Relaxed surfaces of RbCd4P3 (P4/mmm)

Miller indices refer to the conventional cell with roughly a = 4.4 Å, c = 10.3 Å. A slab's termination, or an adsorbate's site, needn't be the most stable one. Unless it was free, the lattice is the bulk crystal's, which may come from another functional.

A (001) slab (16 Cd, 12 P and 4 Rb atoms), relaxed in r2SCAN+rVV10:
32
Lattice="6.2054 0 0 0 6.2054 0 0 0 36.5744" pbc="T T F"
Rb 0 0 8.407
P 3.103 0 9.981
P 0 3.103 9.981
Cd 1.575 1.575 11.396
Cd 4.63 1.575 11.396
Cd 1.575 4.63 11.396
Cd 4.63 4.63 11.396
P 0 0 13.094
P 3.103 3.103 13.138
Cd 1.545 1.545 14.833
Cd 4.66 1.545 14.833
Cd 1.545 4.66 14.833
Cd 4.66 4.66 14.833
P 3.103 0 16.256
P 0 3.103 16.256
Rb 0 0 18.293
Rb 3.103 3.103 18.281
P 3.103 0 20.318
P 0 3.103 20.318
Cd 1.558 1.558 21.742
Cd 4.648 1.558 21.742
Cd 1.558 4.648 21.742
Cd 4.648 4.648 21.742
P 0 0 23.436
P 3.103 3.103 23.481
Cd 1.527 1.527 25.179
Cd 4.678 1.527 25.179
Cd 1.527 4.678 25.179
Cd 4.678 4.678 25.179
P 3.103 0 26.593
P 0 3.103 26.593
Rb 3.103 3.103 28.167

A (001) slab (8 Cd, 6 P and 2 Rb atoms), relaxed in r2SCAN+rVV10 with the first 8 atoms held:
16
Lattice="4.3879 0 0 0 4.3879 0 0 0 34.5459" pbc="T T F"
Cd 2.194 0 12.807
Cd 0 2.194 12.807
P 2.194 2.194 14.23
Rb 0 0 16.259
P 2.194 2.194 18.287
Cd 2.194 0 19.71
Cd 0 2.194 19.71
P 0 0 21.427
P 2.194 2.194 8.031
Cd 2.194 0 9.332
Cd 0 2.194 9.332
P 0 0 11.172
Cd 2.194 0 23.058
Cd 0 2.194 23.058
P 2.194 2.194 24.57
Rb 0 0 26.15

A (103) slab (32 Cd, 24 P and 8 Rb atoms), relaxed in r2SCAN+rVV10 with the first 22 atoms held:
64
Lattice="8.7758 0 0 0 16.7374 0 0 0 26.74" pbc="T T F"
Cd 0 0.406 12.02
Cd 4.388 0.406 12.02
P 0 3.192 12.015
P 4.388 3.192 12.015
Cd 0 5.978 12.01
Cd 4.388 5.978 12.01
P 2.194 6.857 13.13
P 6.582 6.857 13.13
Cd 2.194 4.253 13.365
Cd 6.582 4.253 13.365
Rb 0 9.835 13.37
Rb 4.388 9.835 13.37
Cd 2.194 15.418 13.375
Cd 6.582 15.418 13.375
P 2.194 12.814 13.61
P 6.582 12.814 13.61
Cd 0 2.527 14.72
Cd 4.388 2.527 14.72
Cd 0 13.693 14.73
Cd 4.388 13.693 14.73
P 0 16.479 14.725
P 4.388 16.479 14.725
P 2.003 3.049 8.117
P 6.773 3.049 8.117
Rb 0 0.295 8.177
Cd 4.388 3.201 8.525
Cd 2.291 5.601 8.663
Cd 6.485 5.601 8.663
Cd 0 9.548 9.219
Cd 4.388 9.463 9.222
P 0 6.752 9.325
P 4.388 6.812 9.347
Cd 0 3.978 9.517
P 2.199 10.429 10.05
P 6.576 10.429 10.05
Cd 2.298 2.149 10.612
Cd 6.477 2.149 10.612
Rb 4.388 13.203 10.774
Cd 2.153 8.04 10.881
Cd 6.623 8.04 10.881
Rb 0 13.129 10.879
P 2.186 16.251 10.887
P 6.59 16.251 10.887
P 2.202 3.42 15.853
P 6.574 3.42 15.853
Rb 4.388 6.542 15.861
Cd 2.235 11.631 15.859
Cd 6.541 11.631 15.859
Rb 0 6.468 15.967
Cd 2.09 0.785 16.128
Cd 6.686 0.785 16.128
P 2.189 9.242 16.69
P 6.587 9.242 16.69
Cd 4.388 15.693 17.223
P 0 12.859 17.393
P 4.388 12.919 17.415
Cd 4.388 10.123 17.521
Cd 0 10.208 17.518
Cd 2.097 14.069 18.077
Cd 6.679 14.069 18.077
Cd 0 16.469 18.215
Rb 4.388 2.638 18.563
P 2.385 16.622 18.623
P 6.39 16.622 18.623
